Relaxed structures: In0.125Ga0.875As/In0.1875Al0.375Ga0.4375As0.75Sb0.25 on GaAs(001)

Each layer is strained to the substrate's lattice, and an alloy is one quasirandom cell.

A superlattice of the two layers (Al10As43Ga30In8Sb5), relaxed in r2SCAN:
96
Lattice="7.9917 0 0 0 7.9917 0 0 0 35.4098" pbc="T T T"
Ga 0.029 4.021 0.602
In 0.029 7.991 0.596
Ga 3.963 4.103 0.725
Ga 3.954 7.877 0.698
As 6.021 4.109 2.032
As 1.968 4.016 2.144
As 5.922 7.873 2.104
As 2.055 7.976 2.219
Ga 2.01 2.015 3.592
In 5.978 2.013 3.553
Ga 1.982 5.981 3.621
Ga 6.007 5.976 3.601
As 3.999 5.977 5.023
As 0.078 1.997 5.082
As 3.913 2.006 5.102
As 7.986 5.992 5.05
Ga 0.011 3.999 6.485
Ga 3.984 4.009 6.471
Ga 0.011 7.986 6.483
Ga 3.982 7.972 6.472
As 5.992 0.001 7.893
As 2.013 4.005 7.897
As 5.978 3.992 7.878
As 1.997 7.98 7.912
Ga 2.012 2.007 9.314
Ga 5.979 2.007 9.313
Ga 2.008 5.983 9.311
Ga 5.98 5.983 9.308
As 0.001 2.079 10.703
As 0.009 5.91 10.686
As 3.982 6.002 10.746
As 3.996 1.983 10.766
Ga 0.02 4.007 12.198
Ga 3.987 4.003 12.156
In 0.02 7.98 12.228
Ga 3.979 7.976 12.207
As 2.033 3.989 13.635
As 5.974 4.067 13.562
As 5.891 7.901 13.692
As 2.102 0.008 13.767
Ga 2.048 2.037 15.141
Ga 5.939 5.944 15.117
Ga 2.051 5.955 15.109
In 5.95 2.028 15.16
As 0.005 5.907 16.444
As 0.106 2.085 16.591
As 3.987 5.976 16.629
As 3.892 1.995 16.736
Ga 0.032 4.049 18.012
In 0.035 7.938 18.048
Ga 3.968 4.011 18.094
Al 3.964 7.961 18.112
As 6.023 4.015 19.433
As 1.972 4.029 19.519
As 5.923 7.966 19.568
As 2.07 7.949 19.661
Al 6.074 2.035 20.87
Al 5.98 5.946 20.948
Al 1.903 2.035 20.951
Ga 2.01 5.938 21.06
Sb 4.023 2.091 22.448
As 7.95 2.094 22.42
As 4.045 5.897 22.443
As 7.947 5.905 22.392
Ga 7.921 4.03 23.951
In 7.922 7.973 23.95
Al 4.118 4.099 24.06
In 4.08 7.906 24.089
As 6.035 4.035 25.544
Sb 1.991 4.043 25.552
Sb 1.953 7.965 25.782
As 6.051 7.966 25.757
Al 6.073 2.056 27.014
Ga 6.005 5.945 27.131
Ga 1.905 2.081 27.226
Ga 1.998 5.927 27.332
As 7.921 2.127 28.611
As 7.943 5.884 28.618
Sb 4.04 2.001 28.667
As 4.046 5.976 28.685
In 7.958 7.988 30.112
Ga 7.949 4.021 30.155
Ga 4.02 4.068 30.202
Al 4.019 7.89 30.226
As 1.985 4.016 31.563
As 5.993 4.03 31.642
As 2.054 7.961 31.67
As 5.926 7.958 31.74
Al 1.943 2.026 32.999
Al 6.043 2.029 33.044
Ga 2.003 5.95 33.077
Al 5.973 5.961 33.15
As 0.011 2.102 34.477
As 0.021 5.905 34.48
Sb 3.978 2.011 34.626
As 3.957 5.973 34.578
